Relaxed structures from a DFT study of B at the Σ7 (321)[-111] symmetric tilt grain boundary in bcc W

They can include metastable forms and reference structures, such as a clean host or a free molecule. Learned potentials proposed many of the starting structures, and made any amorphous part.

A periodic cell (BW150), relaxed in r2SCAN with the first 20 atoms held:
151
Lattice="7.3185 6.8458 0 -6.4037 6.8458 0 0 0 25.9923" pbc="T T T"
W 0.449 1.199 0.609
W -3.21 8.045 0.609
W -0.466 8.045 0.609
W 2.279 8.045 0.609
W 5.023 8.045 0.609
W -3.27 3.723 1.105
W -0.526 3.723 1.105
W 2.218 3.723 1.105
W -1.441 10.569 1.105
W 1.303 10.569 1.105
W -4.956 8.118 24.26
W -2.211 8.118 24.26
W 0.534 8.118 24.26
W 3.278 8.118 24.26
W 6.022 8.118 24.26
W -4.142 5.716 25.335
W -1.397 5.716 25.335
W 1.347 5.716 25.335
W 4.092 5.716 25.335
W 0.432 12.562 25.335
W -4.146 6.095 2.15
W 1.343 6.096 2.148
W 4.088 6.096 2.15
W -1.402 6.096 2.15
W 0.428 12.942 2.15
W -1.391 1.75 3.013
W 1.355 1.749 3.011
W -2.305 8.595 3.012
W 0.44 8.596 3.011
W 3.184 8.596 3.013
W -2.315 4.163 3.775
W 0.429 4.164 3.771
W 3.174 4.165 3.772
W -0.484 11.011 3.773
W 2.259 11.01 3.774
W -5.975 6.618 4.667
W -3.23 6.617 4.667
W -0.485 6.618 4.665
W 2.261 6.62 4.665
W 5.005 6.619 4.668
W -0.48 2.231 5.511
W 2.266 2.231 5.508
W -1.391 9.079 5.507
W 1.351 9.08 5.514
W 4.095 9.08 5.514
W -4.136 4.668 6.331
W -1.394 4.666 6.325
W 1.356 4.668 6.323
W 4.103 4.67 6.324
W 0.441 11.514 6.33
W -5.043 7.128 7.191
W -2.297 7.129 7.186
W 0.448 7.134 7.185
W 3.194 7.134 7.189
W 5.934 7.133 7.196
W -3.191 9.568 8.045
W -2.293 2.733 8.078
W 0.45 2.728 8.053
W -0.459 9.576 8.069
W 2.286 9.577 8.076
W -3.218 5.151 8.84
W -0.473 5.156 8.823
W 2.286 5.171 8.817
W 5.027 5.157 8.84
W 1.359 12.002 8.847
W -0.445 0.81 9.734
W -4.103 7.636 9.72
W -1.354 7.645 9.721
W 1.387 7.66 9.72
W 4.132 7.653 9.742
W 1.469 3.201 10.583
W -1.326 3.203 10.749
W -2.232 10.037 10.7
W 0.501 10.033 10.717
W 3.242 10.038 10.74
W 3.173 5.639 11.227
W -2.347 5.65 11.229
W 0.429 5.65 11.213
W -5.089 5.637 11.251
W 5.901 5.635 11.252
W -3.139 7.991 12.338
W -0.396 7.981 12.347
W 0.523 1.244 12.354
W 2.334 7.98 12.352
W 5.072 7.982 12.374
B 0.387 3.706 12.486
W -1.335 5.509 13.565
W -4.096 5.594 13.588
W 1.381 5.559 13.61
W 4.113 5.592 13.591
W 0.465 12.46 13.595
W 2.309 3.067 14.137
W -1.345 9.929 14.125
W 1.398 9.939 14.127
W 4.116 9.92 14.163
W -0.501 3.058 14.339
W -3.183 7.541 15.146
W -0.454 7.536 15.135
W 0.462 0.695 15.17
W 5.029 7.541 15.182
W 2.287 7.553 15.152
W -2.287 5.075 16.03
W 0.464 5.072 16.044
W 3.205 5.068 16.02
W -0.453 11.914 16.012
W 2.296 11.918 16.014
W -1.376 2.644 16.847
W 1.39 2.648 16.811
W -2.271 9.498 16.779
W 0.467 9.501 16.777
W 3.203 9.501 16.794
W 4.13 7.049 17.684
W 6.881 7.048 17.691
W -4.095 7.058 17.678
W -1.349 7.058 17.674
W 1.391 7.06 17.679
W -3.186 4.611 18.531
W -0.44 4.609 18.541
W 2.309 4.605 18.529
W -1.353 11.449 18.524
W 1.391 11.451 18.524
W -3.176 9.024 19.345
W -0.437 9.026 19.339
W 2.305 9.026 19.344
W 0.482 2.179 19.352
W 5.049 9.025 19.355
W -5.012 6.571 20.205
W -2.269 6.573 20.204
W 0.476 6.573 20.205
W 3.219 6.57 20.207
W 5.964 6.569 20.206
W -1.356 4.136 21.088
W 1.39 4.136 21.086
W 4.134 4.136 21.084
W 0.473 10.982 21.083
W 3.216 10.983 21.088
W -0.425 1.713 21.858
W -4.083 8.559 21.855
W -1.339 8.56 21.855
W 1.403 8.559 21.855
W 4.147 8.559 21.858
W -3.193 6.085 22.739
W -0.449 6.085 22.74
W 2.296 6.085 22.74
W 5.04 6.083 22.74
W 1.38 12.93 22.739
W -2.3 3.696 23.714
W 0.445 3.696 23.714
W 3.189 3.695 23.714
W -0.47 10.541 23.712
W 2.275 10.541 23.711

A periodic cell (BW150), relaxed in r2SCAN with the first 20 atoms held:
151
Lattice="7.3185 6.8458 0 -6.4037 6.8458 0 0 0 25.9923" pbc="T T T"
W 0.449 1.199 0.609
W -3.21 8.045 0.609
W -0.466 8.045 0.609
W 2.279 8.045 0.609
W 5.023 8.045 0.609
W -3.27 3.723 1.105
W -0.526 3.723 1.105
W 2.218 3.723 1.105
W -1.441 10.569 1.105
W 1.303 10.569 1.105
W -4.956 8.118 24.26
W -2.211 8.118 24.26
W 0.534 8.118 24.26
W 3.278 8.118 24.26
W 6.022 8.118 24.26
W -4.142 5.716 25.335
W -1.397 5.716 25.335
W 1.347 5.716 25.335
W 4.092 5.716 25.335
W 0.432 12.562 25.335
W -4.157 6.076 2.149
W -1.413 6.076 2.149
W 1.331 6.077 2.149
W 4.076 6.076 2.148
W 0.417 12.922 2.15
W -1.403 1.713 3.015
W 1.343 1.714 3.015
W -2.317 8.56 3.016
W 0.426 8.56 3.016
W 3.171 8.56 3.015
W -2.333 4.123 3.772
W 0.412 4.123 3.771
W 3.156 4.124 3.771
W -0.503 10.969 3.771
W 2.24 10.969 3.771
W -5.995 6.563 4.667
W -3.251 6.564 4.669
W -0.508 6.564 4.668
W 2.236 6.563 4.666
W 4.981 6.563 4.666
W -0.503 2.167 5.508
W 2.241 2.167 5.509
W -1.421 9.014 5.512
W 1.323 9.015 5.511
W 4.067 9.014 5.508
W -4.163 4.596 6.332
W -1.42 4.595 6.327
W 1.323 4.595 6.328
W 4.066 4.594 6.327
W 0.409 11.44 6.329
W -5.072 7.045 7.191
W -2.329 7.045 7.195
W 0.41 7.046 7.191
W 3.153 7.044 7.188
W 5.902 7.043 7.182
W -2.327 2.632 8.05
W 0.423 2.633 8.054
W -3.241 9.481 8.063
W -0.504 9.483 8.067
W 2.242 9.481 8.06
W -0.51 5.062 8.85
W 2.229 5.063 8.848
W 4.978 5.061 8.846
W 1.324 11.905 8.849
W -3.248 5.059 8.855
W -0.483 0.668 9.708
W -4.139 7.519 9.729
W -1.41 7.526 9.739
W 1.329 7.536 9.726
W 4.075 7.525 9.71
W -1.399 3.068 10.608
W 1.355 3.086 10.662
W -2.31 9.94 10.681
W 0.442 9.94 10.675
W 3.179 9.932 10.652
W -5.106 5.5 11.278
W -2.362 5.476 11.312
W 0.366 5.506 11.282
W 3.102 5.508 11.264
W 5.851 5.505 11.265
W 0.453 1.075 12.268
W 4.997 7.93 12.257
W -3.209 7.968 12.323
W -0.465 7.98 12.32
W 2.28 7.962 12.316
W -0.551 3.35 13.263
W -4.156 5.742 13.641
W 4.089 5.702 13.617
W 1.36 5.758 13.62
W 0.424 12.56 13.614
W -1.429 5.831 13.664
W 4.112 10.064 14.02
W 2.308 3.179 14.078
W -1.321 10.02 14.078
W 1.411 10.034 14.063
W 5.062 7.703 15.087
W 0.496 0.85 15.162
B 0.312 3.058 15.168
W -3.176 7.686 15.178
W -0.409 7.702 15.172
W 2.328 7.676 15.151
W 0.482 5.145 16.015
W -2.278 5.179 16.032
W 3.235 5.177 16.03
W -0.436 12.022 16.015
W 2.295 12.014 16.023
W -1.31 2.761 16.766
W -2.219 9.606 16.788
W 0.507 9.604 16.777
W 3.248 9.605 16.757
W 1.516 2.733 16.924
W -4.058 7.123 17.694
W -1.316 7.141 17.683
W 1.426 7.15 17.677
W 4.172 7.157 17.655
W 6.915 7.152 17.67
W -3.157 4.678 18.52
W -0.402 4.681 18.53
W 2.349 4.706 18.54
W -1.318 11.539 18.525
W 1.417 11.532 18.524
W -0.407 9.096 19.342
W 2.336 9.096 19.333
W 5.079 9.094 19.333
W 0.501 2.245 19.37
W -3.137 9.09 19.362
W -4.989 6.626 20.206
W -2.242 6.626 20.206
W 0.501 6.632 20.201
W 3.247 6.639 20.202
W 5.986 6.633 20.2
W -1.339 4.182 21.081
W 1.412 4.184 21.087
W 4.155 4.185 21.082
W 0.494 11.028 21.078
W 3.238 11.025 21.079
W -0.415 1.754 21.859
W -4.07 8.6 21.861
W -1.322 8.6 21.86
W 1.419 8.601 21.854
W 4.162 8.601 21.854
W -3.18 6.11 22.735
W -0.435 6.111 22.735
W 2.311 6.113 22.735
W 5.055 6.113 22.733
W 1.393 12.955 22.734
W -2.293 3.71 23.705
W 0.451 3.711 23.709
W 3.197 3.711 23.709
W -0.463 10.556 23.706
W 2.281 10.555 23.705

A periodic cell (BW150), relaxed in r2SCAN with the first 20 atoms held:
151
Lattice="7.3185 6.8458 0 -6.4037 6.8458 0 0 0 25.9923" pbc="T T T"
W 0.449 1.199 0.609
W -3.21 8.045 0.609
W -0.466 8.045 0.609
W 2.279 8.045 0.609
W 5.023 8.045 0.609
W -3.27 3.723 1.105
W -0.526 3.723 1.105
W 2.218 3.723 1.105
W -1.441 10.569 1.105
W 1.303 10.569 1.105
W -4.956 8.118 24.26
W -2.211 8.118 24.26
W 0.534 8.118 24.26
W 3.278 8.118 24.26
W 6.022 8.118 24.26
W -4.142 5.716 25.335
W -1.397 5.716 25.335
W 1.347 5.716 25.335
W 4.092 5.716 25.335
W 0.432 12.562 25.335
W -4.154 6.085 2.147
W -1.409 6.085 2.147
W 1.335 6.086 2.148
W 4.079 6.085 2.147
W 0.42 12.93 2.146
W -1.4 1.73 3.012
W 1.345 1.729 3.011
W -2.314 8.575 3.011
W 0.431 8.575 3.012
W 3.175 8.576 3.012
W -2.327 4.142 3.769
W 0.417 4.141 3.769
W 3.161 4.141 3.768
W -0.497 10.987 3.768
W 2.247 10.987 3.769
W -5.989 6.588 4.662
W -3.245 6.587 4.663
W -0.5 6.587 4.663
W 2.244 6.587 4.662
W 4.988 6.587 4.661
W -0.498 2.196 5.505
W 2.248 2.195 5.505
W -1.411 9.04 5.505
W 1.334 9.042 5.507
W 4.076 9.042 5.507
W -4.153 4.627 6.324
W -1.409 4.626 6.325
W 1.334 4.627 6.323
W 4.079 4.628 6.319
W 0.42 11.472 6.32
W -5.063 7.08 7.18
W -2.316 7.081 7.183
W 0.429 7.083 7.182
W 3.169 7.084 7.184
W 5.912 7.085 7.179
W -3.226 9.519 8.049
W -2.317 2.68 8.059
W 0.431 2.678 8.055
W -0.48 9.521 8.053
W 2.261 9.523 8.061
W -3.236 5.103 8.844
W -0.493 5.103 8.844
W 2.252 5.106 8.835
W 4.994 5.103 8.828
W 1.335 11.947 8.832
W -0.491 0.727 9.69
W -4.133 7.574 9.708
W -1.371 7.573 9.705
W 1.36 7.579 9.722
W 4.094 7.579 9.72
W 1.386 3.126 10.644
W -2.254 9.999 10.637
W -1.367 3.128 10.669
W 0.481 9.982 10.681
W 3.215 9.977 10.683
W -5.111 5.547 11.245
W 5.867 5.565 11.246
W -2.355 5.553 11.271
W 0.388 5.554 11.258
W 3.128 5.557 11.253
W 0.421 1.113 12.219
W -3.034 8.001 12.21
W -0.375 7.991 12.333
W 2.323 7.975 12.328
W 5.034 7.975 12.333
W -4.14 5.706 13.619
W -1.361 5.664 13.621
W 1.388 5.66 13.613
W 4.127 5.653 13.605
W 0.42 12.481 13.611
B -4.509 7.925 13.709
W -0.441 3.159 14.11
W -1.299 9.981 14.116
W 1.436 9.994 14.101
W 4.175 9.999 14.097
W 2.348 3.182 14.232
W 0.45 0.75 15.214
W -0.385 7.622 15.165
W 2.325 7.62 15.151
W 5.045 7.615 15.153
W -3.061 7.599 15.252
W -2.256 5.114 16.026
W 0.483 5.126 16.032
W 3.23 5.125 16.03
W -0.435 11.971 16.033
W 2.308 11.965 16.031
W -1.34 2.706 16.781
W 1.41 2.706 16.808
W -2.231 9.566 16.821
W 0.502 9.559 16.791
W 3.238 9.558 16.784
W -4.086 7.102 17.695
W -1.319 7.103 17.698
W 1.418 7.106 17.682
W 4.153 7.11 17.683
W 6.885 7.099 17.713
W -3.164 4.646 18.53
W -0.42 4.646 18.53
W 2.324 4.654 18.535
W -1.337 11.496 18.539
W 1.409 11.492 18.537
W 2.325 9.063 19.346
W 5.065 9.065 19.349
W 0.491 2.218 19.355
W -3.164 9.062 19.355
W -0.416 9.062 19.353
W -5 6.601 20.214
W -2.255 6.602 20.208
W 0.491 6.603 20.209
W 3.233 6.604 20.209
W 5.976 6.604 20.212
W -1.345 4.163 21.087
W 1.399 4.161 21.088
W 4.145 4.161 21.087
W 0.485 11.007 21.087
W 3.229 11.007 21.087
W -0.419 1.736 21.859
W -4.076 8.581 21.86
W -1.331 8.581 21.859
W 1.414 8.581 21.859
W 4.156 8.582 21.858
W -3.186 6.098 22.741
W -0.442 6.098 22.739
W 2.303 6.098 22.741
W 5.047 6.097 22.741
W 1.388 12.944 22.738
W -2.296 3.703 23.713
W 0.448 3.703 23.713
W 3.192 3.703 23.714
W -0.467 10.549 23.714
W 2.277 10.549 23.712

A periodic cell (BW150), relaxed in r2SCAN with the first 20 atoms held:
151
Lattice="7.3185 6.8458 0 -6.4037 6.8458 0 0 0 25.9923" pbc="T T T"
W 0.449 1.199 0.609
W -3.21 8.045 0.609
W -0.466 8.045 0.609
W 2.279 8.045 0.609
W 5.023 8.045 0.609
W -3.27 3.723 1.105
W -0.526 3.723 1.105
W 2.218 3.723 1.105
W -1.441 10.569 1.105
W 1.303 10.569 1.105
W -4.956 8.118 24.26
W -2.211 8.118 24.26
W 0.534 8.118 24.26
W 3.278 8.118 24.26
W 6.022 8.118 24.26
W -4.142 5.716 25.335
W -1.397 5.716 25.335
W 1.347 5.716 25.335
W 4.092 5.716 25.335
W 0.432 12.562 25.335
W -4.143 6.076 2.147
W -1.397 6.074 2.145
W 1.347 6.076 2.147
W 4.092 6.074 2.147
W 0.432 12.921 2.147
W -1.383 1.713 3.012
W 1.361 1.713 3.013
W -2.299 8.559 3.012
W 0.444 8.558 3.011
W 3.191 8.559 3.011
W -2.309 4.123 3.769
W 0.435 4.122 3.77
W 3.179 4.122 3.768
W -0.48 10.967 3.769
W 2.266 10.968 3.768
W -5.966 6.563 4.664
W -3.222 6.563 4.662
W -0.477 6.562 4.663
W 2.269 6.561 4.663
W 5.013 6.562 4.665
W -0.469 2.167 5.507
W 2.273 2.167 5.509
W -1.387 9.013 5.506
W 1.362 9.011 5.502
W 4.107 9.01 5.502
W -4.123 4.594 6.322
W -1.381 4.593 6.324
W 1.365 4.592 6.325
W 4.11 4.594 6.329
W 0.451 11.439 6.321
W -5.032 7.046 7.187
W -2.288 7.042 7.185
W 0.458 7.04 7.177
W 3.207 7.04 7.183
W 5.95 7.041 7.19
W -2.269 2.631 8.047
W -0.45 9.478 8.038
W 2.307 9.474 8.036
W 0.461 2.634 8.064
W -3.197 9.479 8.059
W -3.199 5.064 8.841
W -0.451 5.058 8.844
W 2.295 5.053 8.848
W 1.38 11.908 8.839
W 5.043 5.056 8.851
W -0.432 0.676 9.737
W -4.098 7.536 9.726
W -1.35 7.526 9.713
W 1.409 7.506 9.696
W 4.158 7.512 9.721
W 0.498 9.903 10.572
W 3.286 9.929 10.608
W -1.322 3.09 10.679
W 1.421 3.088 10.674
W -2.241 9.922 10.657
W -5.051 5.512 11.273
W -2.317 5.52 11.257
W 0.425 5.507 11.27
W 3.188 5.486 11.279
W -0.459 12.315 11.313
W 0.525 1.118 12.337
W 2.388 7.899 12.253
W 5.119 7.944 12.313
W -3.128 7.974 12.317
W -0.391 7.971 12.288
W 1.533 10.22 13.052
W -4.078 5.748 13.623
W -1.369 5.708 13.618
W 1.364 5.719 13.631
W 4.108 5.719 13.647
W 0.441 12.597 13.699
W 4.17 9.997 14.038
W -0.408 3.168 14.077
W 2.33 3.176 14.086
W -1.309 10.038 14.129
B 0.66 10.709 14.94
W -0.438 7.681 15.135
W 2.288 7.712 15.134
W 0.478 0.839 15.179
W -3.19 7.678 15.162
W 5.022 7.688 15.156
W -2.287 5.164 16.015
W 0.445 5.166 16.022
W 3.167 5.181 16.035
W 2.26 11.973 16.003
W -0.558 12.099 16.135
W -1.361 2.755 16.781
W 1.384 2.757 16.781
W -2.29 9.603 16.797
W 0.443 9.604 16.839
W 3.22 9.592 16.807
W -4.101 7.138 17.679
W -1.359 7.142 17.674
W 1.385 7.148 17.675
W 4.116 7.165 17.696
W 6.882 7.164 17.705
W -3.191 4.687 18.52
W -0.447 4.686 18.526
W 2.29 4.689 18.534
W 1.378 11.539 18.538
W -1.386 11.532 18.571
W 0.475 2.254 19.344
W -3.192 9.09 19.347
W 5.046 9.1 19.349
W -0.45 9.091 19.359
W 2.297 9.1 19.356
W -5.015 6.629 20.206
W -2.274 6.629 20.203
W 0.47 6.631 20.201
W 3.209 6.636 20.213
W 5.956 6.637 20.215
W -1.363 4.185 21.078
W 1.381 4.184 21.086
W 4.123 4.18 21.093
W 0.467 11.029 21.092
W 3.213 11.03 21.083
W -0.429 1.757 21.859
W -4.09 8.599 21.856
W -1.346 8.598 21.859
W 1.397 8.602 21.859
W 4.143 8.604 21.859
W -3.194 6.109 22.738
W -0.452 6.111 22.736
W 2.292 6.111 22.737
W 5.037 6.111 22.74
W 1.38 12.956 22.738
W -2.303 3.71 23.709
W 0.441 3.71 23.708
W 3.185 3.71 23.712
W -0.473 10.555 23.709
W 2.272 10.556 23.71

A periodic cell (BW149), relaxed in r2SCAN with the first 20 atoms held:
150
Lattice="7.3185 6.8458 0 -6.4037 6.8458 0 0 0 25.9923" pbc="T T T"
W 0.449 1.199 0.609
W -3.21 8.045 0.609
W -0.466 8.045 0.609
W 2.279 8.045 0.609
W 5.023 8.045 0.609
W -3.27 3.723 1.105
W -0.526 3.723 1.105
W 2.218 3.723 1.105
W -1.441 10.569 1.105
W 1.303 10.569 1.105
W -4.956 8.118 24.26
W -2.211 8.118 24.26
W 0.534 8.118 24.26
W 3.278 8.118 24.26
W 6.022 8.118 24.26
W -4.142 5.716 25.335
W -1.397 5.716 25.335
W 1.347 5.716 25.335
W 4.092 5.716 25.335
W 0.432 12.562 25.335
W -4.155 6.082 2.161
W -1.41 6.081 2.161
W 1.334 6.081 2.163
W 4.078 6.081 2.162
W 0.418 12.928 2.161
W -1.4 1.724 3.028
W 1.345 1.724 3.029
W -2.315 8.569 3.028
W 0.429 8.569 3.028
W 3.174 8.568 3.028
W -2.327 4.134 3.79
W 0.417 4.134 3.793
W 3.162 4.134 3.795
W -0.498 10.979 3.79
W 2.246 10.979 3.791
W -5.992 6.578 4.688
W -3.247 6.578 4.688
W -0.5 6.578 4.691
W 2.244 6.576 4.693
W 4.986 6.578 4.692
W -0.499 2.186 5.538
W 2.245 2.186 5.539
W -1.413 9.03 5.539
W 1.333 9.028 5.537
W 4.074 9.027 5.539
W -4.16 4.613 6.353
W -1.412 4.612 6.359
W 1.337 4.616 6.371
W 4.077 4.613 6.364
W 0.414 11.46 6.36
W -5.07 7.07 7.221
W -2.323 7.067 7.216
W 0.427 7.064 7.224
W 3.17 7.061 7.235
W 5.909 7.066 7.225
W -2.321 2.657 8.101
W 0.427 2.666 8.104
W -3.234 9.513 8.104
W -0.484 9.503 8.101
W 2.258 9.502 8.1
W -3.248 5.085 8.875
W -0.488 5.085 8.885
W 2.266 5.083 8.921
W 4.982 5.083 8.91
W 1.321 11.93 8.888
W -1.39 7.559 9.744
W -0.482 0.72 9.768
W 1.371 7.543 9.772
W 4.095 7.546 9.786
W -4.143 7.564 9.751
W -1.367 3.124 10.725
W 1.377 3.126 10.746
W 0.462 9.948 10.722
W -2.289 9.958 10.732
W 3.21 9.961 10.727
W -5.131 5.533 11.294
W -2.371 5.545 11.278
W 5.847 5.516 11.32
W 0.386 5.559 11.289
W 3.195 5.536 11.502
W 0.467 1.118 12.332
W -3.196 7.942 12.315
W 2.295 7.992 12.346
W 5.038 7.931 12.378
W -0.439 7.965 12.352
W -4.131 5.681 13.614
W -1.374 5.665 13.61
W 1.45 5.655 13.609
B 3.739 6.372 13.625
W 0.366 12.569 13.635
W -1.3 10.062 13.896
W 2.346 3.142 14.062
W -0.393 3.158 14.083
W 1.422 10.018 14.078
W 4.168 10.019 14.089
W 0.495 0.8 15.148
W -3.161 7.648 15.125
W -0.428 7.646 15.12
W 2.326 7.649 15.137
W 5.057 7.623 15.106
W 3.278 5.153 15.854
W -2.257 5.14 16.002
W 0.493 5.143 15.995
W -0.442 11.988 15.994
W 2.306 11.993 16.003
W 1.423 2.74 16.745
W -2.245 9.595 16.721
W 0.497 9.574 16.739
W -1.331 2.731 16.762
W 3.251 9.576 16.757
W -1.327 7.132 17.645
W 1.425 7.119 17.638
W 4.16 7.116 17.638
W -4.065 7.13 17.651
W 6.909 7.133 17.653
W -3.161 4.668 18.5
W -0.41 4.669 18.492
W 2.34 4.67 18.477
W -1.336 11.513 18.483
W 1.411 11.514 18.493
W 0.502 2.238 19.316
W -3.157 9.085 19.309
W -0.414 9.079 19.31
W 2.326 9.079 19.316
W 5.072 9.077 19.317
W -4.994 6.621 20.181
W -2.249 6.62 20.177
W 0.495 6.617 20.176
W 3.24 6.617 20.17
W 5.982 6.618 20.179
W -1.339 4.174 21.058
W 1.406 4.175 21.053
W 4.149 4.173 21.054
W 0.487 11.02 21.057
W 3.232 11.019 21.06
W -0.415 1.748 21.84
W -4.074 8.593 21.839
W -1.331 8.591 21.838
W 1.413 8.59 21.839
W 4.158 8.59 21.84
W -3.182 6.107 22.723
W -0.438 6.107 22.719
W 2.306 6.106 22.72
W 5.049 6.108 22.719
W 1.391 12.953 22.721
W -2.295 3.709 23.694
W 0.45 3.708 23.693
W 3.195 3.709 23.689
W -0.466 10.555 23.693
W 2.278 10.554 23.693

A periodic cell (W150), relaxed in r2SCAN with the first 20 atoms held:
150
Lattice="7.3185 6.8458 0 -6.4037 6.8458 0 0 0 25.9923" pbc="T T T"
W 0.449 1.199 0.609
W -3.21 8.045 0.609
W -0.466 8.045 0.609
W 2.279 8.045 0.609
W 5.023 8.045 0.609
W -3.27 3.723 1.105
W -0.526 3.723 1.105
W 2.218 3.723 1.105
W -1.441 10.569 1.105
W 1.303 10.569 1.105
W -4.956 8.118 24.26
W -2.211 8.118 24.26
W 0.534 8.118 24.26
W 3.278 8.118 24.26
W 6.022 8.118 24.26
W -4.142 5.716 25.335
W -1.397 5.716 25.335
W 1.347 5.716 25.335
W 4.092 5.716 25.335
W 0.432 12.562 25.335
W -4.155 6.088 2.154
W -1.41 6.088 2.154
W 1.334 6.088 2.153
W 4.079 6.088 2.154
W 0.419 12.934 2.154
W -1.4 1.735 3.018
W 1.344 1.735 3.018
W -2.315 8.581 3.018
W 0.429 8.581 3.018
W 3.174 8.581 3.018
W -2.328 4.147 3.779
W 0.416 4.147 3.779
W 3.161 4.147 3.779
W -0.499 10.993 3.779
W 2.246 10.993 3.779
W -5.991 6.596 4.674
W -3.246 6.596 4.674
W -0.502 6.596 4.674
W 2.242 6.596 4.674
W 4.987 6.596 4.674
W -0.499 2.206 5.521
W 2.246 2.206 5.52
W -1.413 9.052 5.52
W 1.331 9.052 5.52
W 4.075 9.052 5.521
W -4.157 4.638 6.338
W -1.413 4.638 6.338
W 1.332 4.638 6.338
W 4.076 4.638 6.338
W 0.417 11.483 6.338
W -5.066 7.096 7.2
W -2.322 7.096 7.2
W 0.423 7.096 7.2
W 3.167 7.096 7.2
W 5.912 7.096 7.2
W -2.317 2.691 8.079
W 0.427 2.691 8.079
W -3.232 9.537 8.079
W -0.488 9.537 8.079
W 2.256 9.537 8.079
W -3.241 5.116 8.854
W -0.497 5.115 8.854
W 2.247 5.115 8.854
W 4.992 5.115 8.854
W 1.333 11.961 8.854
W -0.475 0.752 9.736
W -4.134 7.598 9.736
W -1.39 7.598 9.736
W 1.355 7.598 9.736
W 4.099 7.598 9.736
W -1.363 3.145 10.713
W 1.381 3.145 10.712
W -2.278 9.991 10.712
W 0.466 9.991 10.712
W 3.21 9.991 10.713
W -5.108 5.578 11.262
W -2.363 5.578 11.262
W 0.381 5.578 11.262
W 3.126 5.578 11.262
W 5.87 5.578 11.262
W 0.484 1.129 12.341
W -3.175 7.975 12.34
W -0.43 7.974 12.34
W 2.314 7.974 12.341
W 5.058 7.974 12.341
W -4.106 5.64 13.606
W -1.362 5.64 13.606
W 1.383 5.64 13.606
W 4.127 5.639 13.606
W 0.467 12.485 13.606
W -0.389 3.12 14.103
W 2.356 3.121 14.104
W -1.304 9.966 14.104
W 1.441 9.966 14.104
W 4.185 9.966 14.103
W 0.496 0.754 15.15
W -3.163 7.599 15.151
W -0.418 7.6 15.151
W 2.326 7.6 15.15
W 5.07 7.6 15.15
W -2.258 5.108 16.015
W 0.487 5.108 16.015
W 3.231 5.108 16.015
W -0.428 11.954 16.015
W 2.316 11.954 16.015
W -1.331 2.695 16.776
W 1.414 2.695 16.776
W -2.245 9.541 16.776
W 0.499 9.541 16.776
W 3.244 9.541 16.776
W -4.071 7.094 17.671
W -1.326 7.094 17.671
W 1.418 7.094 17.671
W 4.163 7.094 17.671
W 6.907 7.094 17.671
W -3.16 4.639 18.517
W -0.416 4.639 18.517
W 2.329 4.639 18.517
W -1.331 11.485 18.517
W 1.414 11.485 18.517
W 0.499 2.208 19.335
W -3.161 9.054 19.335
W -0.416 9.054 19.335
W 2.328 9.054 19.335
W 5.073 9.054 19.335
W -4.996 6.596 20.196
W -2.251 6.596 20.196
W 0.493 6.596 20.196
W 3.237 6.596 20.196
W 5.982 6.596 20.196
W -1.341 4.155 21.076
W 1.403 4.155 21.076
W 4.148 4.155 21.076
W 0.488 11.001 21.076
W 3.233 11.001 21.076
W -0.415 1.73 21.851
W -4.075 8.576 21.851
W -1.33 8.576 21.851
W 1.414 8.576 21.851
W 4.159 8.576 21.851
W -3.184 6.096 22.733
W -0.439 6.096 22.733
W 2.305 6.096 22.733
W 5.049 6.096 22.733
W 1.39 12.942 22.733
W -2.295 3.702 23.706
W 0.45 3.702 23.706
W 3.194 3.702 23.706
W -0.465 10.548 23.706
W 2.279 10.548 23.706
